Relaxed structures: Al0.9375Ga0.0625N/Al0.625Ga0.375N on GaN(0001)

Each layer is strained to the substrate's lattice, and an alloy is one quasirandom cell.

A superlattice of the two layers (Al37Ga11N48), relaxed in r2SCAN:
96
Lattice="6.364 0 0 -3.182 5.5114 0 0 0 29.7919" pbc="T T T"
N 0 1.832 0.614
N 3.182 1.832 0.618
N -1.591 4.594 0.683
N 1.591 4.594 0.683
Al 1.59 0.924 1.195
Al 4.774 0.924 1.195
Al 0 3.664 1.2
Al 3.182 3.665 1.204
N 1.589 0.923 3.092
N 4.775 0.923 3.092
N 0 3.666 3.095
N 3.182 3.668 3.102
Al -1.588 4.593 3.642
Al 1.588 4.593 3.642
Al 0 1.836 3.658
Al 3.182 1.832 3.651
N 3.182 1.794 5.544
N -1.555 4.613 5.538
N 1.555 4.613 5.538
N 0 1.835 5.562
Al 1.59 0.917 6.118
Al 4.773 0.917 6.118
Al 0 3.673 6.115
Ga 3.182 3.674 6.118
N 1.591 0.917 8.018
N 4.773 0.917 8.018
N 0 3.675 8.017
N 3.182 3.674 8.075
Al 0 1.837 8.572
Al 3.182 1.83 8.584
Al -1.585 4.595 8.587
Al 1.585 4.595 8.587
N 0 1.838 10.47
N 3.182 1.834 10.478
N -1.588 4.593 10.483
N 1.588 4.593 10.483
Al 1.59 0.92 11.03
Al 4.774 0.92 11.03
Al 0 3.672 11.036
Al 3.182 3.672 11.03
N 1.59 0.922 12.922
N 4.774 0.922 12.922
N 0 3.671 12.933
N 3.182 3.672 12.929
Al 0 1.832 13.484
Al 3.182 1.832 13.481
Al -1.592 4.598 13.474
Al 1.591 4.598 13.474
N 0 1.794 15.385
N 3.182 1.794 15.383
N -1.591 4.638 15.368
N 1.591 4.638 15.368
Al 1.591 0.924 15.971
Al 4.773 0.924 15.971
Ga 0 3.674 15.961
Ga 3.182 3.674 15.961
N 1.591 0.96 17.886
N 4.773 0.96 17.886
N 0 3.639 17.916
N 3.182 3.639 17.916
Al 0 1.834 18.476
Al 3.182 1.835 18.477
Ga -1.591 4.599 18.499
Ga 1.591 4.599 18.499
N 0 1.877 20.379
N 3.182 1.877 20.38
N -1.591 4.555 20.468
N 1.591 4.555 20.468
Ga 1.591 0.928 21.007
Ga 4.773 0.928 21.007
Al 0 3.668 21.015
Al 3.182 3.668 21.016
N 0 3.667 22.925
N 3.182 3.667 22.925
N 1.591 0.925 22.968
N 4.773 0.925 22.968
Al 0 1.837 23.507
Al 3.182 1.837 23.507
Al -1.591 4.591 23.483
Al 1.591 4.591 23.483
N 0 1.796 25.405
N 3.182 1.796 25.405
N -1.591 4.634 25.382
N 1.591 4.634 25.382
Al 1.591 0.923 25.985
Al 4.773 0.923 25.985
Ga 0 3.673 25.982
Ga 3.182 3.672 25.982
N 1.591 0.961 27.899
N 4.773 0.961 27.899
N 0 3.636 27.938
N 3.182 3.635 27.938
Al 0 1.829 28.497
Al 3.182 1.829 28.498
Ga -1.591 4.602 28.513
Ga 1.591 4.602 28.513
